Relaxed structures: P63mc ZnS(10-10) [4H polytype] on Pnma BiCuS2(001)

1 cell of ZnS(10-10) on 2 of BiCuS2(001), with [1-210] along [010]; the film is strained by +2.5% and −0.5% in the plane and −0.9% along its normal. The learned potential PET-MAD placed the film on the substrate, for up to three pairs of terminations. DFT then relaxed up to 6 Å on each side of the interface, with the rest of the substrate held and the rest of the film rigid, and the same atoms of each slab alone.

The interface (16 Bi, 16 Cu, 56 S and 24 Zn atoms), relaxed in r2SCAN+rVV10:
112
Lattice="3.8918 0 0 0 12.3573 0 0 0 60.48" pbc="T T F"
S 2.918 5.334 6.526
S 2.918 11.513 6.526
Cu 2.921 1.258 7.221
Cu 2.921 7.437 7.221
S 0.976 2.244 7.702
S 0.976 8.422 7.702
Bi 0.972 4.765 8.225
Bi 0.972 10.944 8.225
Bi 2.916 1.469 10.203
Bi 2.916 7.648 10.203
S 2.918 3.982 10.679
S 2.918 10.161 10.679
Cu 0.973 4.657 11.74
Cu 0.973 10.836 11.74
S 0.973 0.754 11.855
S 0.973 6.933 11.855
S 0.973 3.844 13.872
S 0.973 10.022 13.872
Cu 0.973 1.568 13.986
Cu 0.973 7.747 13.986
S 2.919 0.854 15.037
S 2.919 7.033 15.037
Bi 2.919 4.52 15.569
Bi 2.919 10.699 15.569
Bi 0.973 1.659 17.349
Bi 0.973 7.837 17.349
S 0.973 5.324 17.881
S 0.973 11.503 17.881
Cu 2.919 4.611 18.932
Cu 2.919 10.789 18.932
S 2.919 2.335 19.047
S 2.919 8.514 19.047
S 2.919 5.424 21.064
S 2.919 11.603 21.064
Cu 2.919 1.521 21.179
Cu 2.919 7.7 21.179
S 0.973 2.235 22.229
S 0.973 8.414 22.229
Bi 0.973 4.748 22.762
Bi 0.973 10.927 22.762
Bi 2.919 1.431 24.541
Bi 2.919 7.609 24.541
S 2.919 3.944 25.073
S 2.919 10.122 25.073
Cu 0.973 4.657 26.124
Cu 0.973 10.836 26.124
S 0.973 0.754 26.239
S 0.973 6.933 26.239
S 0.973 3.844 28.256
S 0.973 10.022 28.256
Cu 0.973 1.568 28.371
Cu 0.973 7.747 28.371
S 2.919 0.839 29.423
S 2.919 7.059 29.414
Bi 2.919 4.58 29.915
Bi 2.919 10.654 29.968
Bi 0.974 1.592 31.639
Bi 0.972 7.949 31.882
S 0.972 11.47 32.236
S 0.972 5.423 32.45
Cu 2.917 4.518 32.922
Cu 2.918 10.747 33.343
S 2.919 2.34 33.356
S 2.918 8.482 33.541
S 2.918 11.558 35.486
Zn 2.919 1.442 35.556
S 0.972 8.466 36.42
S 0.973 2.34 36.496
Zn 0.972 10.738 36.498
Zn 0.971 4.54 36.946
S 2.917 5.522 37.533
Zn 2.918 7.989 37.499
Zn 0.972 1.546 38.736
S 0.973 11.61 38.716
S 2.918 2.396 39.736
Zn 2.917 4.728 39.777
S 2.919 8.549 39.783
Zn 2.919 10.869 39.773
S 0.971 5.485 40.807
Zn 0.973 7.815 40.826
Zn 2.919 1.639 41.946
S 2.918 11.665 41.965
S 0.973 2.401 43.006
Zn 0.972 4.734 43.007
S 0.973 8.58 43.026
Zn 0.972 10.912 43.022
S 2.917 5.485 44.065
Zn 2.919 7.815 44.084
Zn 0.973 1.639 45.205
S 0.972 11.665 45.224
S 2.919 2.401 46.265
Zn 2.917 4.734 46.266
S 2.919 8.58 46.284
Zn 2.918 10.912 46.28
S 0.971 5.485 47.323
Zn 0.973 7.815 47.343
Zn 2.919 1.639 48.463
S 2.918 11.665 48.482
S 0.973 2.379 49.506
Zn 0.972 4.707 49.528
Zn 0.972 10.893 49.483
S 0.973 8.564 49.559
Zn 2.918 7.692 50.53
S 2.918 5.405 50.632
S 0.972 11.703 51.704
Zn 0.972 1.851 51.796
Zn 2.917 10.722 52.247
S 2.917 8.539 52.82
S 2.918 2.258 52.891
Zn 2.919 4.539 52.948
Zn 0.971 7.395 53.324
S 0.973 5.336 53.965

The strained slab of P63mc ZnS(10-10) [4H polytype] alone (24 S and 24 Zn atoms), relaxed in r2SCAN+rVV10:
48
Lattice="3.8918 0 0 0 12.3573 0 0 0 32" pbc="T T F"
S 2.915 11.519 6.678
Zn 2.918 1.221 7.319
Zn 0.969 10.723 7.695
S 0.972 2.364 7.827
S 0.971 8.442 7.757
Zn 0.967 4.547 8.394
S 2.914 5.527 8.942
Zn 2.917 8.033 8.851
S 0.972 11.59 10.014
Zn 0.971 1.521 10.115
S 2.917 2.39 11.092
S 2.918 8.561 11.143
Zn 2.918 10.889 11.112
Zn 2.917 4.718 11.158
S 0.972 5.491 12.164
Zn 0.973 7.821 12.183
Zn 2.919 1.644 13.303
S 2.918 11.671 13.322
S 0.973 2.407 14.363
Zn 0.972 4.739 14.364
S 0.974 8.586 14.383
Zn 0.972 10.918 14.379
S 2.917 5.491 15.422
Zn 2.919 7.821 15.441
Zn 0.973 1.644 16.561
S 0.972 11.671 16.581
S 2.919 2.407 17.621
Zn 2.918 4.739 17.622
S 2.92 8.586 17.641
Zn 2.918 10.918 17.637
S 0.972 5.491 18.68
Zn 0.973 7.821 18.699
Zn 2.919 1.644 19.82
S 2.918 11.671 19.839
Zn 0.973 10.898 20.84
S 0.973 2.384 20.863
Zn 0.973 4.712 20.885
S 0.973 8.569 20.916
Zn 2.918 7.698 21.887
S 2.918 5.411 21.988
S 0.972 11.708 23.061
Zn 0.973 1.856 23.153
Zn 2.917 10.728 23.604
S 2.918 2.264 24.247
S 2.917 8.545 24.177
Zn 2.919 4.544 24.304
Zn 0.971 7.401 24.68
S 0.973 5.341 25.322
